Relaxed surfaces of Ti5N4 (I4/m)

Miller indices refer to the conventional cell with roughly a = 6.7 Å, c = 4.2 Å. A slab's termination, or an adsorbate's site, needn't be the most stable one. Unless it was free, the lattice is the bulk crystal's, which may come from another functional.

A (001) slab (32 N and 40 Ti atoms), relaxed in RPBE:
72
Lattice="9.5335 0 0 -0.0004 9.5332 0 0 0 21.1327" pbc="T T F"
N 6.707 0.933 7.274
N 3.834 1.94 7.274
N 0.933 2.827 7.274
N 7.593 3.834 7.274
N 1.94 5.7 7.274
N 8.6 6.707 7.274
N 5.699 7.593 7.274
N 2.826 8.6 7.274
Ti 4.767 0 7.419
Ti 0 4.767 7.419
Ti 2.066 0.973 7.47
Ti 8.56 2.066 7.47
Ti 5.74 2.701 7.47
Ti 2.7 3.793 7.47
Ti 6.833 5.74 7.47
Ti 3.793 6.833 7.47
Ti 0.973 7.467 7.47
Ti 7.467 8.56 7.47
Ti 0 0 9.474
N 1.907 0.955 9.495
Ti 6.756 0.961 9.518
N 8.579 1.907 9.495
Ti 3.806 1.989 9.518
Ti 0.961 2.778 9.518
N 5.721 2.859 9.495
N 2.859 3.812 9.495
Ti 7.544 3.806 9.518
Ti 4.767 4.767 9.474
Ti 1.989 5.728 9.518
N 6.674 5.721 9.495
N 3.812 6.674 9.495
Ti 8.572 6.755 9.518
Ti 5.727 7.544 9.518
N 0.954 7.626 9.495
Ti 2.777 8.572 9.518
N 7.626 8.579 9.495
Ti 1.989 0.961 11.614
N 6.674 0.955 11.638
N 3.812 1.907 11.638
Ti 8.572 1.989 11.615
Ti 5.728 2.778 11.615
N 0.954 2.859 11.638
Ti 2.778 3.806 11.614
N 7.626 3.812 11.638
N 1.907 5.721 11.638
Ti 6.755 5.728 11.614
N 8.579 6.674 11.638
Ti 3.806 6.755 11.615
Ti 0.961 7.544 11.615
N 5.721 7.626 11.638
N 2.859 8.579 11.638
Ti 7.544 8.572 11.614
Ti 4.767 0 11.659
Ti 0 4.767 11.659
Ti 0 0 13.713
Ti 6.833 0.973 13.662
Ti 3.793 2.066 13.662
Ti 0.973 2.701 13.662
Ti 7.467 3.793 13.662
Ti 4.767 4.767 13.713
Ti 2.066 5.74 13.662
Ti 8.56 6.833 13.662
Ti 5.74 7.467 13.662
Ti 2.7 8.56 13.662
N 1.94 0.933 13.858
N 8.6 1.94 13.859
N 5.7 2.827 13.859
N 2.826 3.834 13.858
N 6.707 5.7 13.858
N 3.833 6.707 13.859
N 0.933 7.593 13.859
N 7.593 8.6 13.858

A (001) slab with CO added as an adsorbate (1 C, 32 N, 1 O and 40 Ti atoms), relaxed in RPBE with the first 36 atoms held:
74
Lattice="-0.0004 9.5332 0 -9.5335 0 0 0 0 21.1327" pbc="T T F"
N -2.827 0.933 6.024
N -5.7 1.94 6.024
N -8.601 2.827 6.024
N -1.94 3.834 6.024
N -7.594 5.7 6.024
N -0.933 6.707 6.024
N -3.834 7.593 6.024
N -6.707 8.6 6.024
Ti -4.767 0 6.169
Ti -7.467 0.973 6.22
Ti -0.974 2.066 6.22
Ti -3.793 2.701 6.22
Ti -6.833 3.793 6.22
Ti 0 4.767 6.169
Ti -2.701 5.74 6.22
Ti -5.74 6.833 6.22
Ti -8.56 7.467 6.22
Ti -2.066 8.56 6.22
Ti 0 0 8.224
N -7.626 0.955 8.245
N -0.955 1.907 8.245
N -3.812 2.859 8.245
N -6.674 3.812 8.245
Ti -4.767 4.767 8.224
N -2.86 5.721 8.245
N -5.722 6.674 8.245
N -8.579 7.626 8.245
N -1.908 8.579 8.245
Ti -2.778 0.961 8.268
Ti -5.728 1.989 8.268
Ti -8.573 2.778 8.268
Ti -1.989 3.806 8.268
Ti -7.545 5.728 8.268
Ti -0.961 6.755 8.268
Ti -3.806 7.544 8.268
Ti -6.756 8.572 8.268
Ti -7.547 0.965 10.348
Ti -1.985 8.564 10.346
N -2.857 0.957 10.411
N -5.713 1.895 10.382
Ti -0.969 2 10.356
Ti -3.806 2.783 10.36
N -8.585 2.859 10.38
Ti -6.761 3.806 10.377
N -1.919 3.815 10.388
Ti -0.002 4.768 10.394
N -7.618 5.721 10.385
Ti -2.775 5.731 10.366
N -0.95 6.682 10.382
Ti -5.721 6.75 10.36
Ti -8.56 7.543 10.361
N -3.808 7.624 10.409
N -6.654 8.585 10.381
Ti -4.735 9.524 10.52
Ti -9.532 0.005 12.415
Ti -5.753 2.014 12.402
Ti -8.572 2.724 12.397
Ti -2.078 3.786 12.409
Ti -7.47 5.757 12.412
Ti -0.963 6.817 12.395
Ti -6.796 8.606 12.4
Ti -2.784 0.919 12.473
N -7.668 0.961 12.548
Ti -4.774 4.775 12.452
Ti -3.814 7.563 12.475
N -1.825 8.576 12.489
N -0.95 1.947 12.6
N -3.845 2.884 12.587
N -6.739 3.856 12.626
N -2.829 5.707 12.604
N -5.715 6.676 12.586
N -8.612 7.576 12.618
C -4.854 0.038 12.723
O -3.988 9.253 13.769

A (001) slab with CO added as an adsorbate (1 C, 32 N, 1 O and 40 Ti atoms), relaxed in RPBE with the first 36 atoms held:
74
Lattice="-0.0004 9.5332 0 -9.5335 0 0 0 0 21.1327" pbc="T T F"
N -2.827 0.933 6.024
N -5.7 1.94 6.024
N -8.601 2.827 6.024
N -1.94 3.834 6.024
N -7.594 5.7 6.024
N -0.933 6.707 6.024
N -3.834 7.593 6.024
N -6.707 8.6 6.024
Ti -4.767 0 6.169
Ti -7.467 0.973 6.22
Ti -0.974 2.066 6.22
Ti -3.793 2.701 6.22
Ti -6.833 3.793 6.22
Ti 0 4.767 6.169
Ti -2.701 5.74 6.22
Ti -5.74 6.833 6.22
Ti -8.56 7.467 6.22
Ti -2.066 8.56 6.22
Ti 0 0 8.224
N -7.626 0.955 8.245
N -0.955 1.907 8.245
N -3.812 2.859 8.245
N -6.674 3.812 8.245
Ti -4.767 4.767 8.224
N -2.86 5.721 8.245
N -5.722 6.674 8.245
N -8.579 7.626 8.245
N -1.908 8.579 8.245
Ti -2.778 0.961 8.268
Ti -5.728 1.989 8.268
Ti -8.573 2.778 8.268
Ti -1.989 3.806 8.268
Ti -7.545 5.728 8.268
Ti -0.961 6.755 8.268
Ti -3.806 7.544 8.268
Ti -6.756 8.572 8.268
Ti -7.555 0.967 10.354
N -2.858 0.955 10.398
N -5.722 1.909 10.398
Ti -0.953 2 10.365
Ti -3.799 2.788 10.354
N -8.578 2.861 10.384
Ti -6.767 3.814 10.365
N -1.906 3.811 10.384
Ti 0 4.767 10.395
N -7.628 5.723 10.384
Ti -2.767 5.719 10.365
Ti -5.734 6.745 10.354
N -0.956 6.672 10.384
Ti -8.581 7.533 10.365
N -3.812 7.624 10.398
N -6.676 8.578 10.398
Ti -1.979 8.566 10.354
Ti -4.767 0 10.581
Ti -2.718 0.955 12.408
Ti -5.722 2.049 12.408
Ti -8.555 2.713 12.412
Ti -2.054 3.788 12.412
Ti -7.48 5.745 12.412
Ti -0.979 6.821 12.412
Ti -3.812 7.484 12.408
Ti -6.816 8.578 12.408
Ti 0 0 12.452
Ti -4.767 4.767 12.452
C -4.767 0 12.565
N -7.639 0.944 12.574
N -0.917 1.954 12.619
N -3.823 2.872 12.574
N -6.721 3.849 12.619
N -2.813 5.684 12.619
N -5.711 6.662 12.574
N -8.617 7.579 12.619
N -1.895 8.589 12.574
O -4.767 0 13.89
